Relaxed structures: amorphous Ta56Si35Hf9 oxide

A learned potential made each cell by melting and quenching, and DFT then relaxed it at 0 K.

A cell of the glass, with its volume free (Hf3O68Si11Ta16), relaxed in r2SCAN+rVV10:
98
Lattice="11.275 0 0 0 11.275 0 0 0 11.275" pbc="T T T"
Hf 11.211 4.239 0.209
O 5.966 11.026 0.207
O 3.149 10.045 0.272
Si 2.345 6.577 0.384
O 10.727 2.337 0.516
O 1.266 0.45 0.745
O 7.81 3.209 0.668
Si 2.867 0.277 0.782
Hf 7.012 1.296 0.935
Ta 7.039 7.194 0.938
O 1.223 7.449 1.185
O 8.555 0.196 1.425
O 3.594 6.271 1.356
Si 0.386 1.538 1.548
O 6.157 5.441 1.522
O 10.523 5.435 1.502
Ta 10.621 7.403 1.535
O 8.585 7.33 1.804
O 10.38 9.348 1.846
O 1.361 2.719 2.159
O 3.424 0.465 2.276
O 6.251 1.926 2.637
O 5.869 7.805 2.569
O 10.916 0.787 2.768
Ta 4.669 5.703 2.786
Ta 9.562 10.7 2.825
O 3.867 3.987 2.912
O 10.683 7.055 3.448
O 7.952 9.608 3.391
O 5.628 10.808 3.391
Ta 2.276 3.415 3.736
O 1.076 4.835 3.797
O 3.556 6.783 3.905
Ta 6.289 9.095 3.922
O 1.855 10.097 4.062
Hf 3.586 11.133 4.086
O 8.581 1.151 4.154
Ta 6.454 1.265 4.372
O 5.845 5.498 4.355
O 2.11 1.553 4.528
O 10.206 9.918 4.549
O 9.683 4.279 4.594
Ta 10.9 5.716 4.736
O 4.363 9.174 4.691
O 4.694 1.323 5.033
O 1.306 7.689 5.077
Ta 0.553 9.582 5.327
O 7.131 2.789 5.351
O 6.745 7.786 5.422
Ta 9.253 2.498 5.456
O 2.84 3.902 5.498
Ta 3.183 7.809 5.456
O 11.167 2.398 5.58
Si 5.945 6.309 5.726
O 6.745 10.907 5.68
O 9.662 6.945 5.794
Si 1.182 1.48 5.909
O 0.703 0.007 6.2
O 0.513 5.475 6.444
O 4.523 6.747 6.364
O 2.691 9.493 6.531
O 9.11 0.866 6.761
O 7.062 5.798 6.804
O 5.119 3.925 6.857
Ta 8.337 7.401 6.907
O 8.793 3.473 7.045
O 2.095 2.008 7.132
O 8.334 9.257 7.097
O 0.252 8.981 7.223
Ta 3.313 3.476 7.325
Ta 7.673 11.118 7.308
Ta 6.903 3.409 7.416
O 2.283 7.312 7.479
O 6.745 1.583 7.744
Si 1.298 6.002 7.744
Si 1.763 8.9 7.751
O 2.338 4.833 8.186
O 9.001 6.87 8.559
O 3.974 2.626 8.908
O 0.331 6.588 8.87
O 6.908 4.11 9.138
O 7.092 10.519 9.089
O 2.147 9.515 9.165
Si 10.158 6.419 9.614
O 4.773 9.389 9.649
O 10.099 4.849 9.995
Si 3.292 9.108 10.25
Si 6.17 9.96 10.305
Si 4.443 2.533 10.436
O 3.029 7.536 10.525
O 6.024 2.161 10.595
O 7.421 6.004 10.796
O 10.173 7.389 10.896
Ta 6.597 4.255 11.039
O 4.638 4.049 11.061
O 6.83 8.664 11.071
O 3.489 1.482 11.172
O 1.669 5.192 11.166

A cell of the glass, with its volume free (Hf3O71Si10Ta18), relaxed in r2SCAN+rVV10:
102
Lattice="11.7255 0 0 0 11.7255 0 0 0 11.7255" pbc="T T T"
O 4.515 3.593 0.026
Ta 8.898 3.851 0.022
O 6.041 8.833 0.201
O 8.654 1.723 0.265
O 0.976 8.315 0.275
Ta 2.725 2.98 0.411
Si 4.661 9.639 0.431
O 7.064 3.866 0.528
Si 5.642 4.649 0.485
O 4.728 11.259 0.561
O 9.128 5.626 0.756
Ta 1.688 6.529 0.819
Ta 8.12 8.649 0.918
O 2.203 4.652 0.95
O 8.439 10.493 1.003
O 1.096 2.163 1.157
O 11.636 6.112 1.293
O 10.137 3.462 1.493
O 9.78 8.002 1.462
O 3.576 1.764 1.739
Si 10.123 6.406 1.787
O 5.198 5.237 1.923
O 2.939 7.147 2.077
O 4.179 9.472 2.061
O 7.204 7.613 2.201
Ta 4.115 0.099 2.309
Ta 11.568 2.788 2.47
Si 3.705 8.198 3.026
O 5.622 0.419 3.247
O 0.595 4.137 3.286
O 9.925 6.163 3.355
O 2.798 11.348 3.615
O 6.109 3.143 3.65
Si 6.672 7.433 3.72
O 5.023 7.515 3.668
O 10.817 1.634 3.815
Hf 5.297 4.849 3.823
O 2.724 8.7 4.157
O 6.864 5.968 4.352
O 7.361 8.644 4.502
O 0.201 9.972 4.583
Hf 6.446 1.552 4.744
O 3.563 4.889 4.866
O 8.375 1.619 4.971
Si 9.904 2.128 5.104
O 9.92 3.736 5.096
Ta 2.055 10.286 5.067
Hf 10.318 5.653 5.245
O 9.293 10.24 5.637
O 6.519 11.339 5.586
O 1.596 2.949 5.773
O 0.477 5.446 5.782
O 10.468 7.702 5.839
Ta 7.458 9.86 5.968
O 1.315 0.036 6.079
O 5.184 2.335 6.099
Ta 10.946 9.407 6.126
Ta 2.2 4.836 6.153
O 3.554 10.209 6.328
O 10.624 1.524 6.458
O 1.229 8.928 6.551
O 5.946 8.81 6.725
Ta 0.892 1.673 6.901
O 9.083 5.726 6.88
O 2.557 6.63 6.866
O 6.419 4.204 7.511
Si 5.696 2.747 7.565
Si 1.858 7.86 7.603
Ta 4.627 9.592 7.77
O 6.844 1.643 7.887
O 2.742 4.173 7.881
O 7.857 10.285 7.874
O 8.979 3.245 7.956
O 10.832 9.943 8.004
O 2.407 1.535 8.063
O 0.128 3.09 8.136
Ta 8.05 4.931 8.172
O 3.035 8.67 8.467
O 5.247 11.206 8.483
Ta 7.114 0.003 8.748
O 7.124 6.611 8.682
O 11.541 0.624 8.75
Ta 10.323 2.271 8.807
O 4.647 2.696 8.793
Si 3.027 2.843 8.773
O 0.898 7.613 8.884
O 5.402 8.585 9.328
Si 11.344 10.817 9.282
O 8.848 0.826 9.364
O 1 10.192 9.861
O 8.421 4.726 10.055
Ta 6.469 7.389 10.208
O 2.418 2.84 10.289
Ta 1.851 8.54 10.359
O 10.277 3.036 10.485
O 10.342 10.892 10.6
O 7.05 11.313 10.601
O 2.437 6.653 10.842
O 8.169 8.009 10.872
O 5.734 5.934 11.171
O 3.485 9.233 11.156
Ta 8.776 0.061 11.281

A cell of the glass, with its volume free (Hf2O71Si11Ta18), relaxed in r2SCAN+rVV10:
102
Lattice="11.1677 0 0 0 11.1677 0 0 0 11.1677" pbc="T T T"
Ta 10.586 1.22 0.23
Ta 0.959 6.244 0.172
O 9.601 8.644 0.225
O 8.627 0.414 0.436
Si 4.296 7.47 0.393
Ta 1.832 9.788 0.379
O 0.948 4.388 0.451
O 3.41 3.669 0.649
O 0.2 10.762 0.743
O 5.924 0.621 0.771
O 3.165 6.261 0.781
O 3.118 11.082 0.922
O 8.758 4.456 1.107
Hf 8.28 9.472 1.456
Si 3.466 4.863 1.734
O 10.203 2.208 1.77
O 0.287 6.68 1.857
O 4.785 7.858 1.861
O 1.713 8.826 1.988
Ta 4.543 0.418 2.123
O 4.884 4.848 2.494
O 7.246 8.186 2.525
Ta 9.109 3.583 2.73
O 9.908 8.944 2.726
O 2.264 5.005 2.813
O 7.863 2.091 2.89
O 5.496 10.262 3.007
O 4.644 2.004 3.068
O 8.089 10.678 3.098
Ta 0.27 8.131 3.158
O 10.787 4.316 3.271
O 7.632 4.671 3.461
Ta 5.655 8.385 3.548
O 3.115 0.095 3.568
O 1.749 2.679 3.746
Si 1.185 4.171 3.717
Ta 5.866 4.812 4.162
Ta 8.368 0.857 4.252
O 5.574 6.598 4.402
O 3.835 8.692 4.378
O 1.058 9.362 4.443
O 10.217 0.55 4.543
Hf 3.286 1.923 4.695
O 0.049 7.017 4.714
O 9.044 2.876 4.877
Ta 2.69 10.003 5
O 4.714 3.64 5.179
O 1.216 4.757 5.232
O 6.426 8.94 5.346
O 1.61 0.566 5.501
O 4.38 0.216 5.768
Si 0.045 0.585 5.831
O 7.252 0.57 5.779
O 6.969 4.743 5.949
Si 0.332 5.941 5.881
Ta 8.654 4.111 6.195
O 9.997 5.409 6.302
O 3.009 2.475 6.611
O 8.755 8.651 6.554
O 10.87 1.892 6.736
Si 7.136 8.538 6.719
O 10.701 10.507 6.744
O 2.551 9.608 6.902
Ta 5.717 0.325 7.02
O 1.073 6.407 7.232
O 3.314 5.18 7.254
O 5.65 2.075 7.496
Ta 4.252 3.548 7.456
O 6.493 7.268 7.478
Si 9.875 9.385 7.486
O 8.764 3.239 7.832
O 6.837 9.809 7.828
Si 2.398 6.153 8.136
O 10.85 8.321 8.187
O 5.657 4.824 8.349
O 3.21 7.524 8.421
O 4.579 10.605 8.397
Ta 10.445 2.446 8.496
Ta 3.145 9.425 8.647
O 0.784 3.42 8.827
O 9.091 9.866 8.887
Ta 6.554 6.205 9.132
O 3.554 3.103 9.156
O 8.295 7.277 9.237
O 10.507 0.846 9.413
Si 7.534 10.104 9.358
O 7.137 0.525 9.484
O 2.086 5.507 9.625
O 1.871 10.342 9.614
Ta 9.977 7.78 9.828
O 7.763 4.963 9.928
O 9.669 2.98 10.348
O 10.531 6.043 10.313
Ta 2.095 3.43 10.379
O 5.406 6.841 10.521
O 0.937 8.088 10.654
Si 8.349 3.811 10.848
O 3.543 8.708 10.801
O 7.157 9.424 10.751
O 1.207 1.886 10.991
O 7.209 2.677 11.046
Si 7.194 1.072 11.063

A cell of the glass, with its volume free (Hf3O68Si11Ta16), relaxed in r2SCAN+rVV10:
98
Lattice="11.2705 0 0 0 11.2705 0 0 0 11.2705" pbc="T T T"
Ta 8.668 2.453 0.136
O 7.619 4.037 0.092
O 0.935 11.16 0.28
O 10.425 1.546 0.618
O 3.541 7.897 0.824
Ta 0.193 3.502 0.863
O 3.343 3.088 1.008
O 0.791 5.266 1.027
O 9.525 6.384 1.141
Ta 9.933 8.294 1.204
O 9.86 10.276 1.247
O 7.863 1.261 1.303
O 6.908 6.825 1.308
O 6.969 10.175 1.331
Si 10.966 0.181 1.363
Ta 4.993 6.529 1.383
Ta 1.98 6.786 1.41
Ta 8.049 5.312 1.494
O 5.193 0.783 1.61
O 9.59 3.683 1.553
O 0.437 7.972 1.578
O 5.761 4.667 1.769
O 3.375 5.543 1.803
Ta 5.04 2.969 1.988
O 0.973 2.794 2.32
Ta 6.844 0.233 2.838
O 0.184 0.359 2.852
O 9.157 8.269 2.939
O 6.597 2.356 3.045
O 4.871 7.465 3.106
O 2.271 7.442 3.228
O 7.982 4.909 3.308
O 4.041 3.122 3.559
O 7.206 9.856 3.732
Hf 8.32 3.087 4.038
Si 3.597 7.961 4.003
O 5.408 0.277 4.136
O 8.416 0.859 4.093
Hf 0.469 1.907 4.152
O 10.227 3.096 4.198
Si 8.373 8.861 4.217
O 3.582 9.591 4.162
O 2.924 0.923 4.505
Si 3.264 2.524 4.846
Si 4.032 11.002 4.77
O 1.807 3.091 5.11
O 7.761 7.703 5.146
O 9.372 9.796 5.096
Si 9.33 0.126 5.301
O 10.786 0.729 5.49
O 3.63 7.382 5.532
O 7.801 3.173 5.898
O 4.257 2.679 6.121
O 4.142 10.952 6.415
Si 7.392 7.224 6.641
O 7.534 5.627 6.677
O 8.557 0.401 6.763
O 4.484 5.269 6.871
Si 4.355 6.897 6.881
O 5.833 7.561 6.989
Si 7.79 4.136 7.176
Ta 4.665 3.602 7.731
O 8.384 7.882 7.722
O 9.138 4.075 8.03
O 6.493 3.659 8.086
O 0.32 7.869 8.154
O 10.638 1.958 8.321
O 3.509 7.187 8.253
Ta 3.819 11.184 8.251
Ta 9.348 0.51 8.449
O 0.427 4.574 8.439
O 2.008 11.122 8.49
O 4.228 1.815 8.588
O 10.729 10.444 8.634
Si 10.47 3.53 8.769
O 4.419 9.574 8.84
Hf 9.688 8.479 9.06
Ta 0.629 6.361 9.174
O 3.595 4.105 9.253
O 8.349 10.228 9.296
O 8.412 1.583 9.703
O 10.228 6.536 9.827
Ta 3.935 7.895 10.017
Ta 0.994 10.185 9.988
O 6.145 0.023 10.3
O 2.451 9.152 10.268
O 10.19 3.574 10.373
Ta 3.238 2.65 10.467
O 1.982 6.694 10.5
O 1.397 2.794 10.646
O 5.713 8.574 10.612
O 11.029 8.908 10.629
O 3.628 0.658 10.657
O 4.785 6.302 10.705
Ta 7.139 9.689 10.842
O 8.597 8.364 10.918
O 5.369 2.483 11.113
Si 5.168 0.861 11.236
